Relaxed structures: amorphous Hf82La10Y8 oxynitride with 32% N

A learned potential made each cell by melting and quenching, and DFT then relaxed it at 0 K.

A cell of the glass, with its volume free (Hf32La4N21O43Y3), relaxed in r2SCAN+rVV10:
103
Lattice="11.0653 0 0 0 11.0653 0 0 0 11.0653" pbc="T T T"
O 5.392 5.325 0.11
N 7.785 10.19 0.123
N 1.484 8.509 0.262
Hf 1.336 6.38 0.446
N 5.277 8.583 0.393
O 3.121 3.488 0.489
O 10.388 6.865 0.543
N 7.637 6.911 0.551
N 5.638 0.964 0.673
La 6.792 3.391 0.758
O 9.085 4.461 0.869
O 10.32 9.948 0.989
N 10.976 1.719 1.178
O 0.88 4.279 1.515
Hf 5.742 6.819 1.52
O 2.855 1.159 1.576
Hf 6.076 10.257 1.553
Hf 8.849 6.216 2.134
Hf 2.941 4.463 2.246
La 1.34 10.548 2.157
O 1.931 6.309 2.33
Hf 10.164 3.268 2.362
O 4.935 3.228 2.643
Hf 9.056 9.578 2.558
O 8.298 2.451 2.697
O 4.579 10.703 2.916
N 4.351 5.906 3.006
N 7.164 5.626 3.074
N 7.484 10.712 3.107
Hf 3.859 1.562 3.275
N 5.842 8.317 3.345
O 10.122 5.142 3.424
N 9.038 7.776 3.472
O 2.154 8.839 3.603
O 2.414 3.234 3.712
N 10.262 10.55 3.885
Hf 5.603 4.698 3.965
La 0.563 6.959 4.135
Hf 3.796 7.84 4.122
O 2.145 0.766 4.227
Hf 8.766 1.058 4.247
N 10.379 2.579 4.307
Hf 7.258 7.411 4.612
Hf 5.892 10.272 4.565
O 4.625 0.859 5.065
Hf 1.101 2.418 5.216
O 4.709 3.59 5.421
O 7.078 0.683 5.517
Y 9.531 4.442 5.531
N 2.772 6.694 5.512
O 5.833 6.076 5.634
N 4.247 9.196 5.701
N 6.979 9.019 5.941
Hf 10.872 10.257 5.918
Hf 3.009 10.846 5.902
O 0.146 8.225 5.965
O 9.452 0.613 6.194
O 8.406 6.446 6.285
O 1.01 0.821 6.422
Hf 3.587 5.029 6.405
O 0.111 5.821 6.353
O 2.073 3.724 6.461
O 7.748 3.72 6.643
O 10.733 3.221 6.958
Hf 7.904 10.553 7.048
La 5.476 2.107 7.054
O 1.703 9.743 7.108
Hf 2.13 7.703 7.299
O 9.536 9.405 7.262
Hf 9.931 7.355 7.431
O 3.554 0.749 7.481
Hf 6.944 5.434 7.515
Hf 5.449 8.615 7.466
O 5.106 4.618 7.898
Hf 0.803 4.69 7.915
O 7.608 1.219 8.136
N 2.664 5.718 8.13
Y 8.992 2.873 8.431
O 9.855 5.32 8.383
Y 1.54 0.516 8.625
N 6.189 7.035 8.623
N 3.694 8.171 8.611
N 6.467 9.939 8.62
O 0.542 7.633 8.658
O 7.651 4.555 9.358
Hf 4.425 6.042 9.369
N 9.028 7.734 9.369
O 5.312 2.01 9.451
O 2.316 2.281 9.55
O 10.758 2.079 9.595
O 10.844 10.547 9.597
Hf 6.746 0.566 9.94
O 0.69 4.849 10.052
Hf 9.052 5.814 10.23
Hf 7.191 8.42 10.156
O 3.05 10.805 10.252
Hf 10.743 8.692 10.352
O 8.233 1.9 10.537
Hf 3.386 8.8 10.525
Hf 3.824 1.567 10.823
Hf 9.836 0.696 10.938
Hf 1.051 3.041 10.948
O 3.217 6.627 10.889

A cell of the glass, with its volume free (Hf30La4N19O42Y3), relaxed in r2SCAN+rVV10:
98
Lattice="11.1306 0 0 0 11.1306 0 0 0 11.1306" pbc="T T T"
La 0.084 0.764 0.211
O 5.466 6.805 0.42
N 9.917 3.147 0.531
O 2.932 1.793 0.627
N 8.67 0.211 0.754
O 7.305 4.28 0.867
Y 3.943 10.808 0.925
Hf 8.133 2.249 1.015
O 3.577 8.56 1.333
O 1.654 10.411 1.319
O 1.708 4.323 1.589
O 9.201 8.764 1.814
N 9.455 5.613 1.921
O 1.168 7.097 1.856
O 0.46 1.87 2.113
Hf 5.236 7.686 2.143
O 6.027 9.535 2.088
Hf 2.366 2.432 2.425
Hf 7.701 10.574 2.422
O 6.655 1.234 2.519
Hf 10.6 3.698 2.505
Hf 1.93 8.951 2.619
Hf 7.663 4.974 2.785
Hf 10.365 7.239 2.805
O 3.61 0.907 3.162
N 8.859 2.945 3.209
Hf 2.062 5.549 3.211
O 3.832 6.611 3.209
O 6.472 6.543 3.258
N 3.682 3.728 3.525
O 0.05 5.498 3.706
Hf 5.324 2.167 3.819
N 6.317 3.961 4.05
N 1.005 3.213 4.136
N 0.702 8.169 4.191
O 3.142 9.375 4.166
O 8.457 10.355 4.201
N 0.77 10.984 4.282
O 9.277 7.854 4.438
Hf 4.95 5.406 4.577
O 8.618 5.173 4.775
Hf 2.669 0.09 4.995
Hf 10.406 9.669 4.976
Hf 11.092 1.662 5.131
O 2.338 5.447 5.148
Hf 8.154 3.238 5.211
O 6.667 1.702 5.32
Hf 2.633 3.334 5.458
O 4.122 1.754 5.594
Y 0.018 5.103 5.924
O 6.316 6.301 5.928
Hf 8.31 6.881 5.853
Hf 1.921 8.271 5.889
O 9.762 0.27 6.073
O 4.389 4.316 6.249
O 3.796 7.318 6.214
N 1.586 1.581 6.276
La 7.228 10.788 6.269
N 9.889 3.056 6.393
O 2.593 10.037 6.683
O 7.554 8.479 6.826
O 5.197 9.812 6.8
N 11.082 9.231 6.881
Hf 5.551 7.857 7.038
O 9.692 6.301 7.1
O 1.311 6.783 7.113
Hf 5.406 2.717 7.198
O 7.294 3.303 7.235
O 1.666 4.094 7.183
Y 3.213 5.687 7.785
Hf 10.247 10.859 7.995
Hf 1.31 2.355 8.213
Hf 3.87 10.699 8.187
O 8.306 0.409 8.259
N 5.434 0.984 8.324
Hf 8.923 2.711 8.404
N 5.114 6.938 8.743
La 10.961 7.476 8.714
N 2.665 1.075 8.922
N 10.707 1.536 8.896
N 4.758 3.763 8.882
O 8.625 4.496 9.235
Hf 6.767 0.41 9.812
O 2.148 3.56 9.808
La 6.359 5.175 9.769
O 10.277 9.713 9.754
N 2.481 6.672 9.864
N 4.043 9.783 9.931
Hf 3.939 2.208 9.982
O 7.685 2.207 10.086
O 11.062 5.48 10.121
O 7.109 9.598 10.175
Hf 4.095 7.806 10.319
O 8.93 7.141 10.44
Hf 1.669 5.15 10.839
Hf 8.8 9.057 10.965
O 5.371 1.123 11.099
Hf 9.347 5.079 11.05

A cell of the glass, with its volume free (Hf32La3N20O43Y3), relaxed in r2SCAN+rVV10:
101
Lattice="10.9671 0 0 0 10.9671 0 0 0 10.9671" pbc="T T T"
Hf 8.302 7.391 0.221
Hf 8.616 10.853 0.308
O 6.226 3.492 0.552
O 3.615 4.214 0.596
Hf 5.064 0.063 0.69
O 1.362 1.743 0.742
O 1.655 8.297 0.682
O 9.093 3.694 0.764
N 10.308 7.147 0.847
O 0.602 4.494 0.951
Y 5.519 5.573 1.249
Hf 3.639 8.328 1.24
O 7.818 9.063 1.252
O 7.97 6.137 1.788
O 9.091 0.796 2.004
Hf 9.805 5.125 2.016
O 3.469 6.094 2.155
N 3.647 10.424 2.184
O 6.119 0.483 2.419
Hf 2.099 0.956 2.429
Y 2.338 4.28 2.425
Hf 0.268 8.229 2.362
N 5.422 7.705 2.503
N 0.918 10.249 2.703
La 7.328 2.44 2.754
O 3.411 2.477 3.112
O 2.28 7.901 3.145
Hf 7.359 8.405 3.171
O 5.826 4.386 3.52
N 9.485 9.189 3.503
Hf 10.163 0.176 3.59
O 8.815 4.187 3.644
O 0.406 4.569 3.599
O 0.579 1.865 3.668
Hf 4.085 6.956 3.902
Hf 4.951 10.816 3.921
O 10.887 7.014 3.951
Hf 2.055 9.513 4.337
O 8.065 7.038 4.439
O 2.957 0.37 4.645
N 6.552 9.652 4.554
N 8.86 1.498 4.711
N 3.118 5.082 4.683
O 5.783 1.636 4.763
Hf 10.308 3.125 4.772
Hf 4.253 3.241 4.827
Hf 7.025 5.434 4.842
O 3.973 8.918 4.839
Hf 1.172 5.783 5.213
Hf 10.12 8.484 5.33
N 5.487 6.686 5.513
N 0.474 10.279 5.496
Hf 7.46 0.289 5.679
O 1.383 7.851 5.748
Hf 1.83 0.816 6.28
O 2.868 2.643 6.279
O 5.487 4.08 6.25
N 10.882 4.538 6.285
Hf 5.472 8.663 6.305
O 8.091 4.705 6.376
O 8.705 9.678 6.433
O 0.222 2.038 6.467
O 5.424 10.682 6.617
O 9.508 7.054 6.738
Hf 4.175 5.729 6.974
O 2.139 5.569 7.138
Hf 7.052 3.127 7.313
N 7.686 1.174 7.484
Hf 1.369 3.577 7.615
N 3.955 7.864 7.565
Hf 1.987 8.612 7.555
Hf 9.565 5.244 7.79
N 2.35 10.62 7.896
La 10.035 0.538 8.055
Hf 8.725 8.363 8.064
O 6.667 8.506 8.076
O 10.739 9.022 8.098
Y 5.736 0.391 8.662
O 8.408 3.815 8.7
O 5.044 5.606 8.695
N 5.979 2.669 8.889
O 2.955 3.882 8.911
N 0.959 1.981 8.977
O 0.091 4.473 9.088
O 1.521 7.537 9.133
O 9.119 6.728 9.255
Hf 5.159 7.609 9.396
Hf 2.059 0.554 9.788
O 8.989 9.214 9.958
Hf 4.422 3.188 10.072
N 9.429 1.5 10.201
Hf 0.143 8.486 10.194
N 3.975 1.221 10.332
Hf 7.637 2.69 10.28
La 2.059 5.627 10.311
O 0.495 10.391 10.387
O 6.578 6.716 10.534
Hf 10.91 2.852 10.637
N 4.765 9.33 10.613
N 6.9 0.701 10.712
O 3.951 6.862 10.813

A cell of the glass, with its volume free (Hf29La4N19O40Y3), relaxed in r2SCAN+rVV10:
95
Lattice="10.7837 0 0 0 10.7837 0 0 0 10.7837" pbc="T T T"
N 0.562 7.869 0.194
Y 4.197 10.239 0.357
N 10.717 10.734 0.396
O 6.344 3.36 0.492
Y 8.388 4.201 0.655
O 10.44 4.97 0.66
O 9.354 2.283 0.989
O 1.322 2.84 1.037
O 5.65 6.16 1.139
Hf 7.217 10.092 1.273
O 3.843 3.942 1.394
Hf 10.173 9.021 1.396
La 2.464 7.44 1.527
Hf 1.455 0.859 1.718
Hf 4.979 2.168 1.682
O 7.253 8.061 1.935
O 1.782 5.278 2.053
N 3.469 0.816 2.178
O 4.379 8.789 2.23
O 1.337 9.589 2.242
N 6.028 0.444 2.298
Hf 0.23 3.823 2.494
O 8.843 10.254 2.521
Hf 9.044 1.55 2.845
Hf 5.662 7.184 2.943
N 8.921 3.799 2.989
O 10.215 7.748 2.97
N 0.196 1.627 3.276
Hf 3.371 4.444 3.402
N 5.179 3.167 3.581
Hf 4.49 10.439 3.609
O 3.924 6.39 3.687
O 6.946 5.902 3.9
O 1.619 3.718 4.014
Hf 7.114 3.826 4.137
O 7.684 1.712 4.269
La 8.437 7.883 4.309
O 6.043 8.733 4.343
La 1.069 8.778 4.339
O 3.149 1.012 4.786
O 3.322 9.098 4.881
Y 1.01 2.015 5.349
O 1.748 6.8 5.309
O 5.323 0.224 5.593
Hf 4.806 2.373 5.605
O 3.83 4.283 5.552
Hf 3.741 7.206 5.8
O 10.186 7.817 5.825
N 8.307 9.965 5.965
O 0.979 10.469 5.972
N 6.672 3.255 6.085
Hf 7.926 1.311 6.238
O 5.729 6.951 6.195
Hf 6.191 9.156 6.406
N 9.773 2.101 6.529
Hf 3.169 10.607 6.552
O 1.078 4.107 6.755
Hf 10.117 9.621 6.925
Hf 0.562 6.421 6.961
N 3.424 2.019 7.212
O 9.464 5.407 7.158
N 4.238 8.878 7.292
Hf 2.945 4.214 7.388
N 2.922 6.317 7.543
La 7.014 5.504 7.555
N 6.746 0.61 7.94
Hf 10.139 3.56 7.868
O 7.311 8.248 7.941
N 0.214 8.038 8.27
O 2.131 10.673 8.255
N 9.732 10.477 8.718
O 5.721 3.915 8.77
Hf 3.863 7.525 8.874
O 0.521 5.35 9.026
Hf 7.699 9.931 8.997
Hf 2.835 1.728 9.235
O 0.55 2.43 9.178
O 8.573 3.056 9.22
Hf 6.437 2.087 9.369
N 3.036 3.789 9.423
O 5.504 6.45 9.36
Hf 1.011 9.617 9.67
Hf 10.127 6.855 9.799
Hf 9.788 1.329 10.018
O 8.189 5.971 9.963
O 2.923 8.719 10.147
N 4.677 1.521 10.251
N 6.127 9.231 10.413
O 7.747 0.664 10.529
Hf 4.753 4.682 10.451
O 3.124 6.089 10.53
O 2.245 0.369 10.632
Hf 1.616 4.59 10.702
Hf 6.859 7.364 10.721
O 8.734 8.496 10.653

A cell of the glass, with its volume free (Hf32La4N21O43Y3), relaxed in r2SCAN+rVV10:
103
Lattice="11.0478 0 0 0 11.0478 0 0 0 11.0478" pbc="T T T"
Hf 1.902 5.568 0.017
O 7.153 2.103 0.225
N 6.117 4.707 0.259
Hf 10.454 9.806 0.304
Hf 0.502 2.872 0.477
O 9.312 8.183 0.703
Hf 4.498 0.276 0.908
Hf 4.393 3.664 0.894
N 8.696 5.462 0.916
O 2.808 7.052 1.025
N 6.324 7.609 1.013
Hf 8.8 1.354 1.122
O 4.006 9.277 1.109
O 10.775 0.658 1.209
N 2.278 3.886 1.341
O 1.039 9.06 1.41
O 0.342 6.255 1.572
Hf 6.85 5.82 1.934
O 6.093 10.482 2.119
O 5.046 2.16 2.185
N 3.019 0.433 2.266
Hf 5.285 8.581 2.545
N 10.776 3.377 2.605
O 5.202 4.713 2.6
Hf 9.888 5.209 2.564
Hf 1.665 7.397 2.786
N 7.977 1.665 2.997
La 0.899 10.896 3.136
Hf 1.703 3.875 3.294
N 7.989 4.447 3.318
Hf 6.318 3.059 3.535
O 3.641 7.682 3.456
O 8.98 9.68 3.607
Hf 7.355 10.883 3.732
Hf 3.677 1.454 3.837
N 6.254 6.813 3.913
O 1.643 2.028 4.062
O 3.643 3.549 4.141
N 1.946 5.73 4.171
N 0.864 8.679 4.201
Hf 4.325 5.631 4.338
N 9.94 6.269 4.401
O 5.678 1.275 4.492
Y 9.445 2.602 4.506
O 5.899 9.475 4.454
Hf 9.946 8.377 4.814
Hf 7.941 5.683 4.988
O 10.669 0.719 5.137
O 5.995 4.374 5.146
O 2.759 0.223 5.191
O 8.056 0.602 5.527
La 2.849 8.99 5.663
O 0.296 3.549 5.834
O 8.106 7.82 5.791
Hf 6.061 7.9 5.779
Hf 0.763 5.608 5.964
Hf 1.217 1.64 6.073
O 8.446 3.885 6.133
N 4.312 6.796 6.065
Y 6.036 0.532 6.57
Hf 9.566 0.003 6.839
O 6.988 6.1 6.847
N 10.088 9.077 6.817
O 1.683 7.24 6.948
O 5.144 9.479 6.928
O 5.39 2.578 6.956
Hf 6.614 4.066 7.218
O 10.301 6.14 7.246
O 2.103 4.73 7.378
O 2.588 1.453 7.506
O 1.747 9.848 7.501
N 10.942 1.237 7.758
Hf 3.381 6.258 7.772
Hf 8.478 7.199 7.924
O 7.934 0.127 8.02
O 5.055 5.036 8.208
Hf 0.457 8.401 8.204
La 10.229 3.718 8.269
O 5.349 0.579 8.619
La 3.826 2.877 8.685
O 7.487 2.91 8.771
Hf 1.512 0.354 8.91
Hf 4.966 9.515 8.952
N 6.791 8.167 9.066
N 8.546 5.508 9.234
N 3.747 7.795 9.244
O 9.691 8.022 9.321
Hf 7.084 0.88 9.641
N 0.693 9.762 9.849
Y 5.496 6.431 10.043
O 1.061 7.142 9.95
O 3.328 10.503 10.026
O 1.563 1.938 10.151
O 3.587 4.875 10.261
N 0.196 4.594 10.365
Hf 7.879 4.029 10.585
Hf 10.007 6.405 10.627
O 6.016 10.319 10.581
O 4.4 2.035 10.793
Hf 2.473 8.745 10.845
O 9.574 2.701 10.854
Hf 7.508 8.881 10.887
N 8.572 10.766 10.927

A cell of the glass, with its volume free (Hf30La4N19O42Y3), relaxed in r2SCAN+rVV10:
98
Lattice="10.9179 0 0 0 10.9179 0 0 0 10.9179" pbc="T T T"
N 2.407 5.458 0.095
O 2.721 2.681 0.188
O 5.252 4.319 0.216
N 4.683 10.706 0.368
O 7.182 6.626 0.758
O 1.521 0.16 0.95
O 10.572 2.026 0.908
O 10.119 5.667 0.92
O 2.607 8.711 1.127
N 7.754 3.275 1.299
Hf 3.424 6.778 1.269
Hf 6.341 9.858 1.493
Hf 9 7.468 1.618
La 4.589 1.943 1.672
O 10.338 9.564 1.684
Hf 6.621 4.86 1.779
La 1.081 4.08 2.062
Hf 10.911 0.488 2.327
O 1.938 6.384 2.524
O 7.659 8.67 2.492
N 6.619 0.577 2.602
O 4.776 5.864 2.616
O 4.944 8.838 2.641
Hf 3.04 9.786 2.884
Hf 7.843 2.216 3.015
N 3.061 3.15 3.024
O 7.911 5.972 3.062
O 10.045 7.476 3.365
O 0.644 2.202 3.491
N 6.112 3.549 3.467
N 4.016 0.513 3.668
O 9.411 0.857 3.664
O 1.348 10.755 3.701
Hf 4.237 4.344 4.112
O 0.449 4.986 4.122
La 6.19 7.45 4.067
N 8.951 3.65 4.265
Hf 2.477 1.703 4.43
Hf 9.528 5.735 4.402
Hf 1.584 6.737 4.417
N 2.783 8.505 4.439
Hf 6.027 0.239 4.61
Hf 10.252 2.299 5.059
La 9.792 9.262 5.127
N 7.32 1.64 5.333
Hf 7.133 4.022 5.339
O 2.954 5.578 5.27
O 7.202 9.43 5.279
O 3.904 2.851 5.59
O 5.488 5.272 5.569
O 10.915 7.099 5.632
O 1.128 2.839 5.963
N 8.192 5.833 5.962
Hf 3.152 9.374 6.197
O 4.946 10.424 6.168
O 5.105 7.752 6.266
O 2.571 0.555 6.445
O 9.957 0.587 6.435
O 1.045 9.513 6.559
Hf 4.112 6.053 6.934
O 9.65 3.029 7.128
Hf 8.166 1.593 7.238
O 6.873 3.279 7.151
Hf 6.263 9.108 7.166
O 2.857 7.623 7.287
Hf 3.222 2.287 7.407
O 9.488 8.398 7.533
Y 0.726 7.675 7.718
Hf 0.671 0.189 7.758
Hf 0.52 3.794 7.797
Hf 8.696 6.359 7.842
O 2.637 4.329 7.916
O 7.48 10.678 7.94
N 10.662 5.717 8.332
N 1.385 1.971 8.437
N 7.208 7.852 8.558
O 4.854 9.664 8.625
N 4.977 5.41 8.696
N 4.615 2.383 8.909
Hf 6.313 3.748 8.935
O 7.655 2.134 9.308
N 7.782 5.148 9.343
Hf 8.701 9.389 9.277
O 2.057 10.458 9.405
N 10.386 10.633 9.413
Y 5.93 0.514 9.525
Hf 3.547 4.21 9.919
Hf 6.287 6.638 9.854
N 1.28 7.799 9.904
O 0.358 3.723 9.954
Hf 3.595 9.368 10.221
Hf 0.487 5.988 10.313
Hf 1.191 1.647 10.465
Y 9.09 3.506 10.552
O 9.567 8.124 10.607
O 4.643 7.618 10.705
O 7.386 10.085 10.665
Hf 0.519 9.412 10.823
